Relaxed structures from a DFT study of these cases:
- Sn on In's site with added H near the interface of amorphous Al2O3 on amorphous In3GaZn2O8
- Sn on In's site near the interface of amorphous Al2O3 on amorphous In3GaZn2O8

They can include metastable forms and reference structures, such as a clean host or a free molecule. Learned potentials proposed many of the starting structures, and made any amorphous part.

A periodic cell (Al52Ga10HIn29O158SnZn20, charge +2), relaxed in r2SCAN:
271
Lattice="11 0 0 0 11 0 0 0 26.1985" pbc="T T T"
O 0.341 10.071 0.211
O 7.544 9.479 0.252
In 8.25 3.522 0.397
In 2.558 3.744 0.639
O 5.55 7.155 0.625
Zn 6.94 0.243 0.81
Zn 3.61 0.338 0.774
O 9.233 5.186 1.006
Ga 5.732 5.266 1.049
In 3.478 7.45 1.106
In 9.405 9.125 1.071
O 5.983 3.197 1.158
O 1.331 7.736 1.172
O 3.855 5.213 1.427
In 0.094 6.039 1.407
Zn 0.054 2.437 1.618
O 9.189 2.238 1.709
O 3.279 9.671 1.735
O 3.299 2.038 1.917
Zn 1.344 9.723 1.954
O 1.048 3.982 2.28
O 5.844 0.115 2.434
O 9.439 7.504 2.399
O 0.862 0.799 2.556
O 8.85 10.534 2.567
Zn 8.455 5.744 2.695
In 5.33 2.129 2.791
O 6.526 5.622 2.762
O 3.965 7.253 3.177
Zn 4.101 5.169 3.417
Ga 10.323 0.12 3.491
Ga 2.333 1.546 3.463
Zn 8.867 2.747 3.518
O 0.562 6.514 3.62
O 0.232 9.454 3.622
In 4.295 9.468 3.553
O 7.164 1.983 3.936
O 9.433 4.52 4.006
Ga 10.193 7.748 4.096
In 7.262 10.709 4.12
O 4.682 3.51 4.232
O 6.147 8.938 4.239
O 3.524 0.363 4.277
In 0.633 4.437 4.318
Zn 2.311 7.118 4.251
In 6.382 6.888 4.54
O 10.053 1.527 4.607
O 2.639 5.294 4.842
O 1.762 2.573 4.89
O 8.524 7.131 4.995
O 2.937 8.712 5.195
Zn 1.177 9.504 5.341
In 6.31 2.869 5.626
O 8.832 10.191 5.558
O 6.83 4.984 5.684
O 10.834 8.116 5.889
Zn 4.285 0.503 6.032
O 6.326 0.517 5.962
In 8.932 5.029 6.03
In 3.153 3.851 6.154
O 0.066 4.823 6.325
O 5.179 6.939 6.281
In 9.142 1.07 6.449
Zn 1.168 1.569 6.502
O 4.518 2.355 6.65
O 8.134 2.969 6.773
In 8.857 8.426 6.773
O 1.288 10.637 6.849
Zn 0.367 6.566 7.024
In 3.846 8.24 7.064
Zn 5.837 5.454 7.302
O 10.638 1.795 7.608
O 9.333 6.472 7.648
O 4.316 10.281 7.613
O 2.098 2.846 7.72
O 1.748 7.761 7.852
O 7.157 8.809 7.923
In 6.407 10.804 7.958
O 4.168 4.697 8.083
Ga 0.914 9.483 8.192
O 8.313 0.568 8.363
In 3.958 2.543 8.714
O 10.154 9.205 8.805
In 7.765 2.766 8.856
O 5.921 1.691 8.974
O 6.804 4.882 8.969
In 0.377 3.015 9.069
Zn 8.676 5.579 9.217
O 4.349 7.967 9.171
O 9.447 3.839 9.685
In 6.492 8.045 9.694
Zn 2.198 7.468 9.761
O 1.785 9.649 9.833
In 3.913 10.073 9.793
O 3.258 1.05 10.004
In 4.813 5.226 10.032
In 9.306 0.058 10.083
Ga 10.115 8.057 10.319
O 1.824 3.717 10.391
O 8.454 7.191 10.411
O 6.015 10.021 10.381
O 10.83 1.375 10.462
O 0.463 6.884 10.607
Zn 1.493 0.461 10.666
O 4.609 3.283 10.746
O 7.952 1.645 10.867
Zn 5.976 1.818 10.976
O 3.139 6.282 10.982
O 5.966 6.593 11.228
O 9.804 9.512 11.507
Ga 2.979 2.783 11.601
In 9.301 2.84 11.839
In 1.376 5.291 11.819
O 3.7 9.48 11.977
Zn 7.893 6.248 12.06
O 2.124 1.292 12.345
In 4.33 7.421 12.269
O 10.87 3.923 12.438
H 6.856 8.36 12.367
Zn 5.467 10.402 12.399
O 7.982 4.463 12.583
O 5.338 1.241 12.704
O 2.898 4.139 12.857
O 6.122 8.604 12.948
O 10.028 1.328 13.348
Ga 9.911 9.026 13.284
O 8.487 7.738 13.439
Ga 0.85 1.436 13.629
O 0.584 8.409 13.719
In 2.45 9.503 13.651
O 0.832 5.693 13.957
O 3.344 7.54 14.003
Ga 5.9 2.034 14.236
O 5.691 3.884 14.238
Al 10.972 4.2 14.157
Al 7.545 4.187 14.278
Zn 3.85 4.456 14.404
O 7.707 2.391 14.484
O 1.307 10.946 14.607
O 0.956 2.879 14.756
Sn 7.204 8.655 14.755
O 9.315 9.87 14.849
O 6.416 10.459 14.758
Al 0.732 7.099 14.916
O 9.443 4.46 15.003
In 9.155 1.097 15.266
O 7.309 5.705 15.329
O 3.086 9.397 15.706
O 10.161 7.253 15.812
O 4.08 5.821 15.902
Al 3.608 7.646 15.853
O 5.707 7.729 15.875
O 5.256 1.571 15.954
Al 8.995 5.903 15.954
O 1.9 6.886 16.19
O 3.037 3.562 16.27
Al 1.859 10.537 16.299
Al 6.166 0.098 16.385
Al 5.802 5.852 16.373
Al 9.8 8.952 16.36
Al 1.24 2.653 16.527
O 10.41 2.062 16.718
Al 2.362 5.208 16.702
O 8.067 8.506 16.655
O 7.865 0.393 16.84
O 2.098 1.165 16.88
O 0.305 9.723 16.938
Al 4.548 2.885 16.973
O 0.647 4.337 17.014
O 5.761 4.189 17.202
Al 9.793 3.573 17.435
O 5.499 9.835 17.415
O 8.889 5.15 17.532
Al 6.51 8.27 17.557
O 8.052 2.879 17.849
O 3.871 7.764 17.839
O 6.609 6.438 17.951
Al 7.27 4.443 18.129
O 2.594 10.266 18.197
Al 7.929 1.234 18.397
O 2.553 5.324 18.447
Al 4.084 9.416 18.373
O 4.212 2.064 18.469
Al 2.547 1.156 18.73
Al 0.845 9.642 18.693
O 1.433 2.605 18.789
Al 2.727 6.979 18.96
Al 1.124 4.397 19.121
O 6.457 0.616 19.159
O 10.206 3.511 19.209
O 1.341 8.019 19.157
O 6.827 8.557 19.28
O 10.153 9.115 19.263
O 9.342 0.899 19.398
O 0.041 5.777 19.443
O 0.81 0.238 19.557
Al 10.896 1.869 19.557
Al 7.212 6.816 19.719
O 7.496 4.783 19.867
Al 10.669 7.46 19.918
Al 5.073 1.576 19.985
Al 9.438 5.066 19.977
O 8.927 6.837 20.032
O 4.52 9.382 20.148
Al 6.366 10.013 20.325
Al 9.471 10.361 20.285
O 3.352 0.903 20.402
O 3.432 6.804 20.557
O 1.838 4.334 20.906
O 5.922 6.418 20.886
O 5.918 2.865 20.969
O 7.963 10.238 21.088
O 0.445 1.927 21.283
Al 6.112 4.663 21.344
Al 4.818 7.789 21.325
O 5.561 0.397 21.392
Al 0.95 0.213 21.49
O 2.069 9.844 21.544
Al 3.783 10.507 21.499
O 9.831 4.661 21.648
O 0.144 7.454 21.629
Al 2.936 5.524 21.659
O 10.412 10.413 21.747
O 6.154 8.823 21.977
Al 1.368 3.12 22.105
O 4.352 4.593 22.211
Al 6.5 1.705 22.316
Al 1.688 8.18 22.405
Al 0.101 5.781 22.549
O 3.609 8.297 22.595
O 8.163 2.3 22.694
Al 7.543 9.594 22.68
O 7.172 4.869 22.835
O 1.878 6.328 22.816
O 2.757 2.428 23.009
Al 8.804 4.097 22.982
O 0.635 4.072 23.343
O 3.97 10.931 23.304
O 1.009 0.436 23.437
Al 10.432 10.006 23.448
Al 4.129 3.419 23.524
O 8.962 8.908 23.489
O 7.014 0.099 23.581
O 5.575 2.408 23.692
O 9.809 5.897 23.791
Al 2.642 0.878 23.894
O 0.73 8.82 23.871
O 4.98 6.44 24.071
Al 6.527 5.766 24.243
Al 4.115 7.907 24.224
Al 8.527 1.507 24.269
Al 9.22 7.384 24.439
Al 5.396 10.802 24.363
O 9.821 0.33 24.579
O 9.329 3.362 24.606
O 5.357 9.097 24.829
O 7.525 7.117 24.858
Al 0.053 3.866 24.971
O 3.99 3.394 25.305
Al 0.518 0.616 25.372
O 2.789 8.038 25.356
O 2.335 0.623 25.569
Al 5.671 2.593 25.596
O 6.566 4.601 25.577
Al 1 8.41 25.633
O 7.444 1.789 25.661
O 5.173 0.769 25.839
O 10.246 7.768 25.816
Al 6.519 8.213 25.841
O 0.454 2.345 25.863
O 1.006 4.966 25.974

A periodic cell (Al52Ga10HIn29O158SnZn20, charge +2), relaxed in r2SCAN:
271
Lattice="11 0 0 0 11 0 0 0 26.1985" pbc="T T T"
O 7.537 9.478 0.245
O 0.33 10.066 0.21
In 8.235 3.523 0.399
In 2.55 3.745 0.639
O 5.537 7.157 0.614
Zn 6.935 0.241 0.808
Zn 3.595 0.334 0.771
O 9.223 5.186 1.005
Ga 5.723 5.269 1.041
In 3.468 7.455 1.105
In 9.398 9.12 1.066
O 5.974 3.196 1.152
O 1.321 7.733 1.167
O 3.846 5.217 1.42
In 0.086 6.034 1.41
Zn 0.047 2.433 1.62
O 9.181 2.237 1.702
O 3.268 9.671 1.738
O 3.288 2.035 1.913
Zn 1.332 9.715 1.958
O 1.038 3.983 2.279
O 5.84 0.114 2.43
O 9.444 7.503 2.395
O 0.855 0.794 2.556
O 8.847 10.528 2.565
Zn 8.448 5.75 2.696
In 5.32 2.125 2.783
O 6.518 5.628 2.752
O 3.953 7.26 3.177
Zn 4.094 5.177 3.408
Ga 10.317 0.111 3.496
Ga 2.326 1.541 3.462
Zn 8.864 2.748 3.512
O 0.558 6.517 3.625
O 0.234 9.452 3.636
In 4.278 9.466 3.562
O 7.157 1.984 3.924
O 9.432 4.522 4.004
Ga 10.191 7.752 4.099
In 7.258 10.712 4.12
O 4.677 3.516 4.218
O 6.137 8.945 4.239
O 3.528 0.368 4.279
In 0.629 4.441 4.323
Zn 2.305 7.124 4.268
In 6.371 6.895 4.535
O 10.045 1.528 4.597
O 2.634 5.292 4.828
O 1.758 2.568 4.89
O 8.516 7.14 4.98
O 2.925 8.714 5.218
Zn 1.164 9.502 5.375
O 8.838 10.192 5.548
In 6.311 2.886 5.607
O 6.826 4.999 5.667
O 10.823 8.116 5.903
Zn 4.311 0.497 6.029
O 6.349 0.522 5.975
In 8.932 5.039 6.024
In 3.159 3.849 6.131
O 0.071 4.836 6.335
O 5.159 6.944 6.271
In 9.134 1.076 6.44
Zn 1.17 1.562 6.507
O 4.527 2.36 6.63
O 8.136 2.987 6.743
In 8.837 8.429 6.769
O 1.23 10.637 6.887
Zn 0.361 6.579 7.052
In 3.845 8.244 7.094
Zn 5.85 5.479 7.295
O 10.622 1.869 7.569
O 9.32 6.484 7.627
O 4.316 10.29 7.61
O 2.112 2.852 7.714
O 1.734 7.768 7.904
O 7.157 8.801 7.938
In 6.415 10.802 7.982
O 4.165 4.703 8.051
Ga 0.887 9.48 8.242
O 8.318 0.602 8.358
In 3.984 2.55 8.69
In 7.751 2.812 8.814
O 6.814 4.877 8.938
O 10.147 9.228 8.905
O 5.93 1.72 8.972
In 0.394 3.073 9.017
Zn 8.634 5.676 9.216
O 4.366 7.978 9.19
O 9.463 3.93 9.653
Zn 2.188 7.522 9.839
In 6.526 8.106 9.77
In 3.916 10.09 9.801
O 1.784 9.674 9.869
O 3.256 1.069 9.956
In 4.737 5.274 9.988
In 9.329 0.109 10.073
O 6.041 10.104 10.295
O 10.846 1.447 10.425
O 1.786 3.807 10.398
O 8.461 7.241 10.452
Ga 10.108 8.133 10.489
Zn 1.501 0.524 10.629
O 4.591 3.319 10.742
O 0.448 6.926 10.687
O 7.973 1.732 10.844
Zn 5.962 1.812 10.964
O 3.142 6.326 11.043
O 5.954 6.536 11.155
Ga 2.966 2.862 11.58
O 9.812 9.643 11.591
In 9.27 3.061 11.662
In 1.36 5.327 11.848
O 3.766 9.478 11.942
Zn 7.726 6.315 12.066
O 2.175 1.346 12.309
In 4.444 7.441 12.312
Zn 5.643 10.291 12.367
O 10.941 3.647 12.557
O 8.041 4.531 12.631
O 5.442 1.139 12.677
O 2.843 4.147 12.915
O 6.186 8.535 12.926
O 10.233 0.842 13.436
Ga 10.358 9.946 13.354
O 8.429 7.481 13.546
Ga 0.978 1.522 13.642
In 2.598 9.514 13.646
O 0.61 8.595 13.737
O 0.61 5.776 13.832
H 9.293 7.286 13.932
O 3.314 7.495 13.983
Ga 5.992 1.892 14.234
O 5.738 3.753 14.217
Al 10.949 4.202 14.215
Al 7.562 4.131 14.298
O 7.819 2.322 14.426
Zn 3.924 4.386 14.397
O 1.471 10.984 14.582
Sn 7.142 8.657 14.664
O 0.919 2.878 14.84
Al 0.741 7.177 14.829
O 6.454 10.506 14.8
O 9.259 9.833 14.865
O 9.445 4.413 15.112
In 9.176 1.053 15.364
O 7.286 5.593 15.398
O 10.148 7.226 15.74
O 3.126 9.351 15.72
Al 3.617 7.596 15.829
O 4.077 5.767 15.884
O 5.685 7.686 15.874
O 5.307 1.557 15.981
Al 8.958 5.894 16.012
O 1.883 6.829 16.105
O 3.03 3.523 16.293
Al 9.773 8.91 16.329
Al 1.899 10.499 16.294
Al 6.185 0.077 16.445
Al 5.782 5.823 16.401
Al 1.253 2.629 16.616
O 8.048 8.427 16.596
Al 2.359 5.181 16.689
O 10.417 2.028 16.785
O 7.886 0.353 16.907
O 2.103 1.122 16.891
O 0.3 9.69 16.89
Al 4.546 2.85 16.988
O 0.632 4.332 17.016
O 5.728 4.168 17.25
Al 9.794 3.585 17.416
O 5.495 9.794 17.419
Al 6.515 8.238 17.531
O 8.896 5.167 17.6
O 8.049 2.88 17.825
O 3.844 7.715 17.829
O 6.6 6.412 17.964
Al 7.255 4.436 18.144
O 2.588 10.22 18.19
Al 7.922 1.248 18.429
O 2.534 5.31 18.435
Al 4.076 9.365 18.361
O 4.193 2.022 18.477
Al 2.535 1.114 18.736
O 1.431 2.594 18.744
Al 0.827 9.623 18.663
Al 2.704 6.957 18.964
Al 1.106 4.39 19.118
O 1.318 8.002 19.138
O 6.439 0.611 19.152
O 10.21 3.505 19.199
O 10.137 9.111 19.243
O 6.829 8.543 19.261
O 9.33 0.904 19.424
O 0.035 5.772 19.45
O 0.808 0.228 19.52
Al 10.888 1.859 19.532
Al 7.2 6.809 19.724
O 7.486 4.76 19.882
Al 10.653 7.454 19.916
Al 5.052 1.552 19.995
Al 9.427 5.058 19.962
O 8.915 6.829 20.035
O 4.51 9.353 20.138
Al 6.354 9.99 20.314
Al 9.456 10.35 20.279
O 3.325 0.877 20.415
O 3.412 6.79 20.558
O 1.831 4.315 20.895
O 5.905 6.4 20.879
O 5.903 2.841 20.973
O 7.949 10.225 21.08
O 0.452 1.914 21.253
Al 6.103 4.644 21.34
Al 4.806 7.769 21.324
O 5.546 0.371 21.385
Al 0.95 0.201 21.468
O 2.051 9.819 21.527
Al 3.769 10.472 21.501
O 9.82 4.653 21.637
O 0.129 7.45 21.625
Al 2.922 5.506 21.657
O 10.409 10.406 21.73
O 6.148 8.801 21.964
Al 1.356 3.106 22.099
O 4.34 4.58 22.208
Al 6.491 1.679 22.32
Al 1.673 8.17 22.399
Al 0.083 5.773 22.539
O 3.599 8.298 22.588
O 8.152 2.294 22.692
Al 7.529 9.585 22.675
O 7.159 4.861 22.832
O 1.862 6.317 22.807
O 2.744 2.421 23.008
Al 8.793 4.097 22.976
O 0.619 4.06 23.335
O 3.955 10.919 23.301
O 0.998 0.428 23.419
Al 10.428 10.009 23.435
Al 4.119 3.407 23.522
O 8.955 8.909 23.48
O 6.992 0.091 23.567
O 5.561 2.392 23.691
O 9.79 5.891 23.78
Al 2.627 0.868 23.885
O 0.72 8.817 23.866
O 4.969 6.44 24.053
Al 6.516 5.766 24.236
Al 4.105 7.906 24.22
Al 8.534 1.523 24.271
Al 9.21 7.383 24.43
Al 5.381 10.799 24.361
O 9.816 0.33 24.571
O 9.32 3.358 24.602
O 7.513 7.119 24.847
O 5.347 9.095 24.822
Al 0.046 3.858 24.968
O 3.981 3.39 25.303
Al 0.508 0.609 25.373
O 2.779 8.036 25.351
O 2.323 0.612 25.559
Al 5.66 2.585 25.593
O 6.556 4.605 25.573
Al 0.989 8.405 25.628
O 7.435 1.787 25.655
O 5.162 0.764 25.839
O 10.236 7.764 25.806
Al 6.512 8.213 25.834
O 0.445 2.338 25.861
O 0.996 4.961 25.969

A periodic cell (Al52Ga10HIn29O158SnZn20, charge +2), relaxed in r2SCAN:
271
Lattice="11 0 0 0 11 0 0 0 26.1985" pbc="T T T"
O 7.553 9.472 0.249
O 0.354 10.061 0.22
In 8.24 3.515 0.429
O 5.549 7.14 0.639
In 2.555 3.718 0.651
Zn 6.987 0.24 0.85
Zn 3.639 0.314 0.805
O 9.243 5.177 1.006
Ga 5.723 5.246 1.064
In 3.477 7.427 1.121
In 9.408 9.113 1.087
O 5.978 3.178 1.171
O 1.332 7.722 1.189
O 3.848 5.192 1.43
In 0.099 6.022 1.436
Zn 0.044 2.428 1.644
O 9.181 2.225 1.728
O 3.275 9.645 1.745
O 3.286 2.022 1.921
Zn 1.342 9.718 1.969
O 1.042 3.969 2.294
O 5.829 0.103 2.427
O 9.408 7.494 2.405
O 8.813 10.542 2.549
O 0.844 0.783 2.563
Zn 8.445 5.732 2.695
In 5.314 2.112 2.803
O 6.522 5.593 2.764
O 3.952 7.214 3.187
Zn 4.066 5.14 3.427
Ga 10.29 0.112 3.485
Ga 2.316 1.537 3.467
Zn 8.837 2.732 3.538
O 0.523 6.495 3.626
O 0.182 9.437 3.597
In 4.267 9.44 3.574
O 7.141 1.963 3.951
O 9.407 4.505 4.008
Ga 10.145 7.728 4.109
In 7.223 10.688 4.132
O 4.654 3.488 4.235
Zn 2.279 7.09 4.242
O 6.123 8.909 4.236
O 3.508 0.35 4.264
In 0.6 4.413 4.33
In 6.347 6.854 4.54
O 10.032 1.509 4.615
O 2.599 5.272 4.842
O 1.732 2.555 4.891
O 8.48 7.106 5
O 2.9 8.686 5.17
Zn 1.14 9.475 5.302
In 6.269 2.84 5.645
O 8.787 10.162 5.55
O 6.79 4.953 5.696
O 10.79 8.1 5.885
Zn 4.226 0.498 6.035
O 6.273 0.503 5.96
In 8.89 5.004 6.035
In 3.11 3.849 6.172
O 0.027 4.786 6.333
O 5.119 6.885 6.254
In 9.098 1.044 6.444
Zn 1.123 1.542 6.49
O 4.463 2.348 6.66
O 8.113 2.948 6.771
In 8.795 8.405 6.797
O 1.282 10.613 6.793
Zn 0.317 6.539 7.024
In 3.801 8.191 7.045
Zn 5.793 5.433 7.316
O 10.61 1.671 7.646
O 9.292 6.438 7.641
O 4.256 10.239 7.564
O 2.033 2.836 7.706
O 1.711 7.729 7.817
O 7.089 8.775 7.962
In 6.334 10.767 7.957
O 4.114 4.691 8.103
Ga 0.854 9.45 8.113
O 8.234 0.55 8.328
In 3.89 2.548 8.735
O 10.085 9.162 8.693
O 5.858 1.675 8.948
In 7.696 2.752 8.851
O 6.754 4.836 8.973
In 0.334 2.978 9.055
O 4.286 7.937 9.148
Zn 8.618 5.546 9.215
O 9.418 3.807 9.669
In 3.805 10.03 9.714
Zn 2.149 7.475 9.75
In 6.418 8.065 9.785
O 1.677 9.639 9.765
In 9.295 0.053 9.987
O 3.211 1.008 9.962
In 4.764 5.218 10.062
Ga 10.036 8.011 10.215
O 8.375 7.168 10.346
O 5.894 10.054 10.333
O 1.847 3.642 10.36
O 10.789 1.362 10.464
O 0.386 6.83 10.504
Zn 1.456 0.46 10.626
O 7.903 1.61 10.836
O 4.582 3.257 10.759
Zn 5.915 1.725 10.942
O 3.074 6.275 10.984
O 5.857 6.585 11.277
O 9.788 9.514 11.365
Ga 2.989 2.773 11.671
In 1.325 5.215 11.699
In 9.248 2.795 11.809
O 3.484 9.415 11.867
Zn 7.747 6.31 12.053
O 2.119 1.237 12.345
Zn 5.271 10.33 12.294
O 10.983 3.598 12.404
In 4.174 7.383 12.388
O 8.065 4.503 12.537
O 5.218 1.179 12.657
O 2.875 4.167 12.89
O 5.663 8.64 13.123
Ga 9.826 9.065 13.14
O 8.402 7.836 13.213
O 9.999 1.142 13.35
Ga 0.797 1.45 13.574
In 2.348 9.652 13.558
O 0.597 5.707 13.662
O 0.473 8.581 13.681
O 2.764 7.516 13.936
O 5.713 3.801 14.124
Al 10.985 4.134 14.058
Ga 5.892 1.932 14.181
Al 7.524 4.133 14.184
O 7.712 2.343 14.357
Zn 3.969 4.583 14.377
Sn 7.139 8.879 14.365
Al 0.94 7.1 14.576
O 1.336 0.039 14.679
O 6.513 10.72 14.719
O 0.975 2.857 14.759
O 9.178 9.755 14.838
O 9.522 4.301 14.988
In 9.056 1.026 15.229
O 7.446 5.624 15.221
O 4.549 6.29 15.418
O 10.244 7.19 15.61
O 3.129 9.38 15.627
Al 9.129 5.81 15.823
Al 3.397 7.598 15.79
O 5.268 1.648 15.98
O 6.605 7.908 15.954
O 1.866 6.646 16.073
O 3.224 3.847 16.175
Al 10.032 8.866 16.18
Al 6.064 6.09 16.274
Al 1.967 10.559 16.314
Al 6.158 0.159 16.401
Al 1.029 2.496 16.486
O 10.315 1.966 16.743
Al 2.097 5.058 16.777
O 7.844 0.429 16.876
O 2.149 1.23 16.892
Al 4.635 3.056 16.94
O 0.433 9.685 16.923
O 0.568 4.185 17.005
O 5.819 4.393 17.132
O 8.727 8.726 17.383
O 5.599 9.803 17.399
Al 9.75 3.535 17.452
O 8.947 5.157 17.462
Al 6.934 8.438 17.617
O 3.777 7.733 17.734
O 8.018 2.922 17.888
O 6.76 6.556 17.974
Al 7.307 4.553 18.098
O 2.686 10.293 18.164
H 9.192 8.867 18.274
Al 4.16 9.355 18.319
Al 7.937 1.268 18.423
O 4.268 2.221 18.457
O 2.463 5.293 18.465
Al 2.636 1.234 18.711
Al 0.905 9.655 18.704
O 1.441 2.593 18.865
Al 2.725 6.95 18.946
O 6.464 0.634 19.172
O 10.21 3.497 19.235
O 1.351 8.011 19.154
Al 1.111 4.35 19.265
O 9.349 0.91 19.43
O 6.925 8.623 19.373
O 10.199 9.139 19.373
O 0.052 5.76 19.488
O 0.83 0.219 19.59
Al 10.917 1.85 19.602
Al 7.25 6.848 19.759
O 7.529 4.827 19.861
Al 5.117 1.634 19.968
Al 9.444 5.067 20.018
Al 10.712 7.45 19.974
O 8.969 6.856 20.08
O 4.546 9.368 20.126
O 3.417 0.932 20.351
Al 6.387 10.053 20.373
Al 9.492 10.407 20.365
O 3.453 6.783 20.534
O 5.946 6.44 20.904
O 5.97 2.885 20.982
O 1.853 4.324 20.974
O 7.979 10.303 21.156
O 0.461 1.916 21.325
Al 4.829 7.807 21.32
O 5.571 0.426 21.401
Al 6.137 4.68 21.361
Al 0.973 0.205 21.541
Al 3.82 10.55 21.476
O 2.119 9.86 21.561
O 9.857 4.65 21.678
Al 2.966 5.534 21.687
O 0.189 7.448 21.67
O 10.441 10.411 21.807
O 6.154 8.855 21.994
Al 1.383 3.1 22.168
O 4.378 4.593 22.214
Al 6.522 1.713 22.339
Al 1.721 8.182 22.445
Al 0.13 5.769 22.595
O 3.623 8.251 22.606
O 8.186 2.298 22.721
Al 7.549 9.601 22.722
O 7.196 4.876 22.85
O 1.905 6.314 22.851
O 2.792 2.419 23.026
Al 8.824 4.097 23.016
O 3.994 10.921 23.303
O 0.646 4.061 23.389
O 1.045 0.447 23.468
Al 4.154 3.429 23.543
O 8.968 8.896 23.513
Al 10.436 9.99 23.499
O 7.018 0.101 23.611
O 5.599 2.422 23.706
O 9.816 5.888 23.812
Al 2.682 0.871 23.926
O 0.753 8.824 23.895
O 4.982 6.402 24.097
Al 4.126 7.874 24.243
Al 8.547 1.51 24.301
Al 6.538 5.752 24.269
Al 5.405 10.779 24.384
Al 9.22 7.37 24.466
O 9.841 0.33 24.604
O 9.339 3.354 24.638
O 5.363 9.073 24.836
O 7.527 7.106 24.878
Al 0.056 3.859 25.015
O 3.998 3.383 25.318
Al 0.549 0.61 25.396
O 2.795 8.017 25.368
O 2.363 0.61 25.596
Al 5.675 2.571 25.614
O 6.576 4.588 25.598
O 7.454 1.777 25.686
Al 1.011 8.399 25.658
O 5.177 0.758 25.843
O 10.254 7.767 25.826
O 0.478 2.338 25.891
Al 6.522 8.201 25.866
O 1.015 4.965 25.996
